Relaxed structures from a DFT study of SiI3 adsorbed on Si-terminated TaSi2(10-12)

They can include metastable forms and reference structures, such as a clean host or a free molecule. Learned potentials proposed many of the starting structures, and made any amorphous part.

A slab (I3Si61Ta27), relaxed in rev-vdW-DF2 with the first 45 atoms held:
91
Lattice="14.3049 0 0 -4.6427 10.6756 0 0 0 25" pbc="T T F"
Si 10.787 1.638 6
Si 6.519 2.264 6.038
Si -0.298 5.197 6
Si 9.74 5.822 6.038
Si 2.923 8.755 6
Si -1.344 9.381 6.038
Si 13.721 0.529 6.488
Si 2.636 4.087 6.488
Si 5.857 7.646 6.488
Ta 8.317 0.564 6.88
Si 4.068 1.101 6.86
Ta 11.538 4.123 6.88
Si 7.289 4.66 6.86
Ta 0.454 7.681 6.88
Si 10.509 8.218 6.86
Ta 0.257 3.004 7.31
Ta 3.478 6.563 7.31
Ta 6.698 10.121 7.31
Ta 1.67 0.107 7.74
Ta 4.891 3.665 7.74
Ta 8.112 7.224 7.74
Si 9.069 3.049 7.759
Si -2.015 6.607 7.759
Si 1.205 10.166 7.759
Si 12.182 1.921 8.132
Si 1.098 5.48 8.132
Si 4.319 9.038 8.132
Si 6.761 2.045 8.581
Si 2.493 2.671 8.62
Si 9.981 5.604 8.581
Si 5.714 6.229 8.62
Si -1.103 9.162 8.581
Si 8.935 9.788 8.62
Si 9.695 0.936 9.069
Si -1.389 4.494 9.069
Si 1.831 8.053 9.069
Si 0.042 1.508 9.442
Si 3.263 5.067 9.442
Si 6.483 8.625 9.442
Ta 4.291 0.971 9.461
Ta 7.512 4.53 9.461
Ta 10.733 8.088 9.461
Ta 10.536 3.411 9.891
Ta -0.548 6.97 9.891
Ta 2.672 10.528 9.891
Ta 11.939 0.519 10.294
Si 5.043 3.44 10.312
Ta 0.868 4.068 10.309
Si 8.261 6.994 10.315
Ta 4.086 7.629 10.302
Si -2.791 10.569 10.338
Si 8.17 2.325 10.693
Si 11.399 5.889 10.701
Si 0.308 9.46 10.717
Si 12.769 3.079 11.176
Si 1.697 6.637 11.166
Si 9.114 9.554 11.185
Si 4.913 10.195 11.166
Si 2.706 2.437 11.26
Si 5.927 6.017 11.264
Si 5.638 1.36 11.711
Si 8.865 4.917 11.718
Si -2.212 8.496 11.733
Ta 0.262 1.399 12.017
Ta 3.512 4.959 12.025
Ta 6.724 8.523 12.022
Si 10.397 1.919 12.201
Si -0.681 5.455 12.193
Si 2.552 9.026 12.194
Ta 6.544 3.788 12.393
Ta 9.763 7.353 12.398
Ta 3.31 0.241 12.507
Ta 7.913 0.913 12.834
Ta 11.127 4.453 12.833
Si 12.204 0.245 12.932
Si 4.352 7.383 12.945
Ta 0.074 8.003 12.854
Si 1.112 3.766 12.965
Si 4.162 2.703 13.24
Si -3.849 9.798 13.205
Si 7.378 6.22 13.252
Si 1.65 6.107 13.547
Si 12.72 2.603 13.583
Si 8.863 3.309 13.62
Si -2.238 6.812 13.562
Si 4.919 9.776 13.57
Si 1.066 10.427 13.597
Si -0.197 8.296 15.388
I -1.898 10.413 15.512
I -1.354 6.542 16.811
I 1.656 9.079 16.913

A slab (I3Si61Ta27), relaxed in rev-vdW-DF2 with the first 45 atoms held:
91
Lattice="14.3049 0 0 -4.6427 10.6756 0 0 0 25" pbc="T T F"
Si 10.787 1.638 6
Si 6.519 2.264 6.038
Si -0.298 5.197 6
Si 9.74 5.822 6.038
Si 2.923 8.755 6
Si -1.344 9.381 6.038
Si 13.721 0.529 6.488
Si 2.636 4.087 6.488
Si 5.857 7.646 6.488
Ta 8.317 0.564 6.88
Si 4.068 1.101 6.86
Ta 11.538 4.123 6.88
Si 7.289 4.66 6.86
Ta 0.454 7.681 6.88
Si 10.509 8.218 6.86
Ta 0.257 3.004 7.31
Ta 3.478 6.563 7.31
Ta 6.698 10.121 7.31
Ta 1.67 0.107 7.74
Ta 4.891 3.665 7.74
Ta 8.112 7.224 7.74
Si 9.069 3.049 7.759
Si -2.015 6.607 7.759
Si 1.205 10.166 7.759
Si 12.182 1.921 8.132
Si 1.098 5.48 8.132
Si 4.319 9.038 8.132
Si 6.761 2.045 8.581
Si 2.493 2.671 8.62
Si 9.981 5.604 8.581
Si 5.714 6.229 8.62
Si -1.103 9.162 8.581
Si 8.935 9.788 8.62
Si 9.695 0.936 9.069
Si -1.389 4.494 9.069
Si 1.831 8.053 9.069
Si 0.042 1.508 9.442
Si 3.263 5.067 9.442
Si 6.483 8.625 9.442
Ta 4.291 0.971 9.461
Ta 7.512 4.53 9.461
Ta 10.733 8.088 9.461
Ta 10.536 3.411 9.891
Ta -0.548 6.97 9.891
Ta 2.672 10.528 9.891
Ta 11.949 0.511 10.295
Si 5.059 3.456 10.332
Ta 0.868 4.077 10.295
Si 8.274 7.011 10.312
Ta 4.093 7.626 10.29
Si -2.816 10.559 10.322
Si 8.191 2.325 10.695
Si 11.396 5.878 10.692
Si 0.315 9.44 10.692
Si 12.773 3.091 11.173
Si 1.675 6.652 11.162
Si 9.146 9.574 11.245
Si 4.908 10.205 11.17
Si 2.667 2.437 11.28
Si 5.941 6.008 11.305
Si -2.211 8.485 11.716
Si 5.644 1.323 11.755
Si 8.84 4.933 11.773
Ta 0.27 1.413 12.021
Ta 3.477 5.01 11.988
Ta 6.718 8.548 12.01
Si 10.432 1.906 12.178
Si -0.691 5.485 12.209
Si 2.553 9.022 12.16
Ta 3.323 0.206 12.423
Ta 6.577 3.745 12.442
Ta 9.785 7.35 12.384
Ta 7.926 0.899 12.834
Ta 11.127 4.478 12.838
Ta 0.055 8.031 12.837
Si 12.219 0.265 12.943
Si 1.085 3.857 12.935
Si 4.328 7.383 12.941
Si 4.226 2.842 13.156
Si 7.404 6.407 13.323
Si -3.751 9.785 13.251
Si 12.748 2.64 13.578
Si 8.917 3.234 13.624
Si 1.726 6.238 13.581
Si -2.206 6.878 13.618
Si 4.893 9.737 13.585
Si 1.091 10.328 13.627
Si 6.518 4.774 14.829
I 3.341 1.517 15.165
I 4.584 5.662 16.196
I 8.233 4.356 16.637

A slab (I3Si61Ta27), relaxed in rev-vdW-DF2 with the first 45 atoms held:
91
Lattice="14.3049 0 0 -4.6427 10.6756 0 0 0 25" pbc="T T F"
Si 10.787 1.638 6
Si 6.519 2.264 6.038
Si -0.298 5.197 6
Si 9.74 5.822 6.038
Si 2.923 8.755 6
Si -1.344 9.381 6.038
Si 13.721 0.529 6.488
Si 2.636 4.087 6.488
Si 5.857 7.646 6.488
Ta 8.317 0.564 6.88
Si 4.068 1.101 6.86
Ta 11.538 4.123 6.88
Si 7.289 4.66 6.86
Ta 0.454 7.681 6.88
Si 10.509 8.218 6.86
Ta 0.257 3.004 7.31
Ta 3.478 6.563 7.31
Ta 6.698 10.121 7.31
Ta 1.67 0.107 7.74
Ta 4.891 3.665 7.74
Ta 8.112 7.224 7.74
Si 9.069 3.049 7.759
Si -2.015 6.607 7.759
Si 1.205 10.166 7.759
Si 12.182 1.921 8.132
Si 1.098 5.48 8.132
Si 4.319 9.038 8.132
Si 6.761 2.045 8.581
Si 2.493 2.671 8.62
Si 9.981 5.604 8.581
Si 5.714 6.229 8.62
Si -1.103 9.162 8.581
Si 8.935 9.788 8.62
Si 9.695 0.936 9.069
Si -1.389 4.494 9.069
Si 1.831 8.053 9.069
Si 0.042 1.508 9.442
Si 3.263 5.067 9.442
Si 6.483 8.625 9.442
Ta 4.291 0.971 9.461
Ta 7.512 4.53 9.461
Ta 10.733 8.088 9.461
Ta 10.536 3.411 9.891
Ta -0.548 6.97 9.891
Ta 2.672 10.528 9.891
Ta 11.952 0.509 10.307
Si 5.04 3.436 10.315
Ta 0.866 4.071 10.302
Si 8.294 7.01 10.338
Ta 4.076 7.636 10.294
Si -2.82 10.557 10.312
Si 8.178 2.33 10.701
Si 11.392 5.901 10.718
Si 0.307 9.443 10.693
Si 12.782 3.079 11.165
Si 5.893 5.995 11.184
Si 1.693 6.638 11.167
Si 4.906 10.197 11.177
Si 2.705 2.459 11.265
Si 9.146 9.555 11.262
Si 5.645 1.357 11.717
Si 8.873 4.938 11.734
Si -2.226 8.476 11.71
Ta 0.291 1.401 12.026
Ta 3.503 4.966 12.022
Ta 6.703 8.515 12.017
Si 10.404 1.896 12.195
Si -0.67 5.468 12.195
Si 2.534 9.035 12.202
Ta 3.323 0.23 12.392
Ta 6.541 3.794 12.398
Ta 9.751 7.359 12.509
Ta 7.906 0.894 12.833
Ta 0.049 8.03 12.832
Si 1.13 3.825 12.944
Ta 11.158 4.445 12.856
Si 4.345 7.362 12.934
Si 12.196 0.207 12.962
Si 7.234 6.239 13.205
Si -3.697 9.821 13.239
Si 4.159 2.661 13.25
Si 12.738 2.551 13.545
Si 8.846 3.252 13.562
Si 1.695 6.216 13.57
Si -2.155 6.87 13.598
Si 4.86 9.722 13.584
Si 0.999 10.426 13.62
Si 10.888 4.738 15.392
I 9.176 6.848 15.51
I 9.739 2.987 16.824
I -1.559 5.533 16.906

A slab (I3Si61Ta27), relaxed in rev-vdW-DF2 with the first 45 atoms held:
91
Lattice="14.3049 0 0 -4.6427 10.6756 0 0 0 25" pbc="T T F"
Si 10.787 1.638 6
Si 6.519 2.264 6.038
Si -0.298 5.197 6
Si 9.74 5.822 6.038
Si 2.923 8.755 6
Si -1.344 9.381 6.038
Si 13.721 0.529 6.488
Si 2.636 4.087 6.488
Si 5.857 7.646 6.488
Ta 8.317 0.564 6.88
Si 4.068 1.101 6.86
Ta 11.538 4.123 6.88
Si 7.289 4.66 6.86
Ta 0.454 7.681 6.88
Si 10.509 8.218 6.86
Ta 0.257 3.004 7.31
Ta 3.478 6.563 7.31
Ta 6.698 10.121 7.31
Ta 1.67 0.107 7.74
Ta 4.891 3.665 7.74
Ta 8.112 7.224 7.74
Si 9.069 3.049 7.759
Si -2.015 6.607 7.759
Si 1.205 10.166 7.759
Si 12.182 1.921 8.132
Si 1.098 5.48 8.132
Si 4.319 9.038 8.132
Si 6.761 2.045 8.581
Si 2.493 2.671 8.62
Si 9.981 5.604 8.581
Si 5.714 6.229 8.62
Si -1.103 9.162 8.581
Si 8.935 9.788 8.62
Si 9.695 0.936 9.069
Si -1.389 4.494 9.069
Si 1.831 8.053 9.069
Si 0.042 1.508 9.442
Si 3.263 5.067 9.442
Si 6.483 8.625 9.442
Ta 4.291 0.971 9.461
Ta 7.512 4.53 9.461
Ta 10.733 8.088 9.461
Ta 10.536 3.411 9.891
Ta -0.548 6.97 9.891
Ta 2.672 10.528 9.891
Ta 11.935 0.526 10.307
Si 5.052 3.447 10.324
Ta 0.865 4.091 10.333
Si 8.256 7.002 10.311
Ta 4.088 7.627 10.303
Si -2.789 10.57 10.345
Si 8.178 2.32 10.731
Si 11.392 5.891 10.695
Si 0.313 9.425 10.723
Si 2.699 2.403 11.166
Si 12.772 3.102 11.19
Si 1.69 6.665 11.185
Si 9.102 9.548 11.154
Si 4.917 10.195 11.159
Si 5.934 6.014 11.256
Si 5.693 1.342 11.632
Si 8.876 4.935 11.671
Si -2.184 8.49 11.761
Ta 0.253 1.405 12.001
Ta 3.515 4.968 11.987
Ta 6.736 8.518 12.017
Si 10.383 1.935 12.226
Si -0.726 5.496 12.163
Si 2.525 9.053 12.207
Ta 9.766 7.36 12.382
Ta 3.338 0.255 12.513
Ta 6.54 3.779 12.462
Ta 11.13 4.489 12.847
Si 12.199 0.273 12.949
Ta 7.957 0.929 12.911
Ta 0.091 8.012 12.905
Si 1.245 3.622 13.025
Si 4.317 7.326 12.961
Si 3.981 2.783 13.227
Si 7.394 6.239 13.236
Si -3.841 9.81 13.195
Si 1.506 5.932 13.52
Si 4.886 9.63 13.535
Si 12.717 2.624 13.587
Si -2.236 6.842 13.632
Si 8.864 3.458 13.652
Si 1.016 10.415 13.679
Si 5.995 2.017 14.487
I -2.378 10.537 15.286
I 1.029 8.76 15.738
I 8.471 1.469 15.827

A slab (I3Si61Ta27), relaxed in rev-vdW-DF2 with the first 45 atoms held:
91
Lattice="14.3049 0 0 -4.6427 10.6756 0 0 0 25" pbc="T T F"
Si 10.787 1.638 6
Si 6.519 2.264 6.038
Si -0.298 5.197 6
Si 9.74 5.822 6.038
Si 2.923 8.755 6
Si -1.344 9.381 6.038
Si 13.721 0.529 6.488
Si 2.636 4.087 6.488
Si 5.857 7.646 6.488
Ta 8.317 0.564 6.88
Si 4.068 1.101 6.86
Ta 11.538 4.123 6.88
Si 7.289 4.66 6.86
Ta 0.454 7.681 6.88
Si 10.509 8.218 6.86
Ta 0.257 3.004 7.31
Ta 3.478 6.563 7.31
Ta 6.698 10.121 7.31
Ta 1.67 0.107 7.74
Ta 4.891 3.665 7.74
Ta 8.112 7.224 7.74
Si 9.069 3.049 7.759
Si -2.015 6.607 7.759
Si 1.205 10.166 7.759
Si 12.182 1.921 8.132
Si 1.098 5.48 8.132
Si 4.319 9.038 8.132
Si 6.761 2.045 8.581
Si 2.493 2.671 8.62
Si 9.981 5.604 8.581
Si 5.714 6.229 8.62
Si -1.103 9.162 8.581
Si 8.935 9.788 8.62
Si 9.695 0.936 9.069
Si -1.389 4.494 9.069
Si 1.831 8.053 9.069
Si 0.042 1.508 9.442
Si 3.263 5.067 9.442
Si 6.483 8.625 9.442
Ta 4.291 0.971 9.461
Ta 7.512 4.53 9.461
Ta 10.733 8.088 9.461
Ta 10.536 3.411 9.891
Ta -0.548 6.97 9.891
Ta 2.672 10.528 9.891
Ta 11.951 0.513 10.29
Si 5.04 3.435 10.302
Ta 0.863 4.073 10.3
Si 8.29 7.017 10.333
Ta 4.084 7.635 10.294
Si -2.812 10.56 10.319
Si 8.18 2.318 10.688
Si 11.4 5.879 10.694
Si 0.323 9.437 10.692
Si 12.765 3.089 11.171
Si 5.885 6.002 11.229
Si 1.7 6.642 11.17
Si 4.902 10.205 11.161
Si 2.7 2.457 11.266
Si 9.108 9.557 11.287
Si 5.662 1.348 11.703
Si 8.887 4.893 11.707
Si -2.193 8.434 11.716
Ta 0.269 1.431 12.018
Ta 3.511 4.961 12.029
Ta 6.698 8.54 11.998
Si 10.39 1.93 12.21
Si -0.659 5.467 12.195
Si 2.542 9.039 12.209
Ta 3.359 0.225 12.383
Ta 6.544 3.77 12.352
Ta 9.768 7.338 12.468
Ta 7.916 0.913 12.836
Ta 11.129 4.472 12.841
Ta 0.062 8.028 12.843
Si 12.161 0.267 12.931
Si 1.129 3.824 12.948
Si 4.346 7.397 12.929
Si -3.595 9.901 13.129
Si 4.183 2.663 13.23
Si 7.331 6.244 13.189
Si 12.752 2.638 13.576
Si 8.853 3.315 13.62
Si 1.695 6.201 13.576
Si -2.15 6.812 13.615
Si 4.926 9.787 13.574
Si 1.024 10.43 13.627
I 9.342 8.207 15.315
Si 7.246 6.583 15.537
I 5.326 7.793 16.593
I 7.846 4.728 17.074
